Relaxed crystal structures

BeVO2 (P3m1), relaxed in r2SCAN+U:
{"group": "P3m1", "cell": {"a": 2.85, "c": 4.94}, "sites": [["V", "1a", 0, 0, 0], ["O", "1b", "1/3", "2/3", 0.3191], ["Be", "1c", "2/3", "1/3", 0.4556], ["O", "1c", "2/3", "1/3", 0.7626]]}
